Relaxed crystal structures

FeAu7 (Fm-3m), relaxed in r2SCAN:
{"group": "Fm-3m", "cell": {"a": 8.187}, "sites": [["Fe", "4a", 0, 0, 0], ["Au", "4b", 0.5, 0.5, 0.5], ["Au", "24d", 0, 0.25, 0.25]]}

MnCu7 (Fm-3m), relaxed in r2SCAN:
{"group": "Fm-3m", "cell": {"a": 7.248}, "sites": [["Mn", "4a", 0, 0, 0], ["Cu", "4b", 0.5, 0.5, 0.5], ["Cu", "24d", 0, 0.25, 0.25]]}

MnAg7 (Fm-3m), relaxed in r2SCAN:
{"group": "Fm-3m", "cell": {"a": 8.191}, "sites": [["Mn", "4a", 0, 0, 0], ["Ag", "4b", 0.5, 0.5, 0.5], ["Ag", "24d", 0, 0.25, 0.25]]}

MnPdCu6 (Fm-3m), relaxed in r2SCAN:
{"group": "Fm-3m", "cell": {"a": 7.346}, "sites": [["Mn", "4a", 0, 0, 0], ["Pd", "4b", 0.5, 0.5, 0.5], ["Cu", "24d", 0, 0.25, 0.25]]}

CrZn7 (Fm-3m), relaxed in r2SCAN:
{"group": "Fm-3m", "cell": {"a": 7.678}, "sites": [["Cr", "4a", 0, 0, 0], ["Zn", "4b", 0.5, 0.5, 0.5], ["Zn", "24d", 0, 0.25, 0.25]]}

MnAu7 (Fm-3m), relaxed in r2SCAN:
{"group": "Fm-3m", "cell": {"a": 8.223}, "sites": [["Mn", "4a", 0, 0, 0], ["Au", "4b", 0.5, 0.5, 0.5], ["Au", "24d", 0, 0.25, 0.25]]}

LiMnCu6 (Fm-3m), relaxed in r2SCAN:
{"group": "Fm-3m", "cell": {"a": 7.27}, "sites": [["Mn", "4a", 0, 0, 0], ["Li", "4b", 0.5, 0.5, 0.5], ["Cu", "24d", 0, 0.25, 0.25]]}

LiMnAu6 (Fm-3m), relaxed in r2SCAN:
{"group": "Fm-3m", "cell": {"a": 8.125}, "sites": [["Mn", "4a", 0, 0, 0], ["Li", "4b", 0.5, 0.5, 0.5], ["Au", "24d", 0, 0.25, 0.25]]}

LiTiAu6 (Fm-3m), relaxed in r2SCAN:
{"group": "Fm-3m", "cell": {"a": 8.157}, "sites": [["Ti", "4a", 0, 0, 0], ["Li", "4b", 0.5, 0.5, 0.5], ["Au", "24d", 0, 0.25, 0.25]]}

TiCu7 (Fm-3m), relaxed in r2SCAN:
{"group": "Fm-3m", "cell": {"a": 7.311}, "sites": [["Ti", "4a", 0, 0, 0], ["Cu", "4b", 0.5, 0.5, 0.5], ["Cu", "24d", 0, 0.25, 0.25]]}

LiVAu6 (Fm-3m), relaxed in r2SCAN:
{"group": "Fm-3m", "cell": {"a": 8.12}, "sites": [["V", "4a", 0, 0, 0], ["Li", "4b", 0.5, 0.5, 0.5], ["Au", "24d", 0, 0.25, 0.25]]}

MnCu7 (I4/mmm), relaxed in r2SCAN:
{"group": "I4/mmm", "cell": {"a": 3.632, "c": 14.4}, "sites": [["Mn", "2a", 0, 0, 0], ["Cu", "2b", 0, 0, 0.5], ["Cu", "4e", 0, 0, 0.2506], ["Cu", "8g", 0, 0.5, 0.1281]]}

MnCu7 (C2/m), relaxed in r2SCAN:
{"group": "C2/m", "cell": {"a": 8.131, "b": 3.594, "c": 7.247, "beta": 116.49}, "sites": [["Mn", "2a", 0, 0, 0], ["Cu", "2c", 0, 0, 0.5], ["Cu", "4i", 0.4988, 0, 0.2548], ["Cu", "4i", 0.2514, 0, 0.3791], ["Cu", "4i", 0.2486, 0, 0.8706]]}

MnCu7 (C2/m), relaxed in r2SCAN:
{"group": "C2/m", "cell": {"a": 8.122, "b": 3.595, "c": 13.072, "beta": 97.3}, "sites": [["Mn", "4i", 0.2164, 0, 0.342], ["Cu", "4i", 0.0344, 0, 0.9088], ["Cu", "4i", 0.0967, 0, 0.7232], ["Cu", "4i", 0.1547, 0, 0.5316], ["Cu", "4i", 0.2776, 0, 0.1523], ["Cu", "4i", 0.3447, 0, 0.9688], ["Cu", "4i", 0.4123, 0, 0.7861], ["Cu", "4i", 0.4702, 0, 0.5936]]}
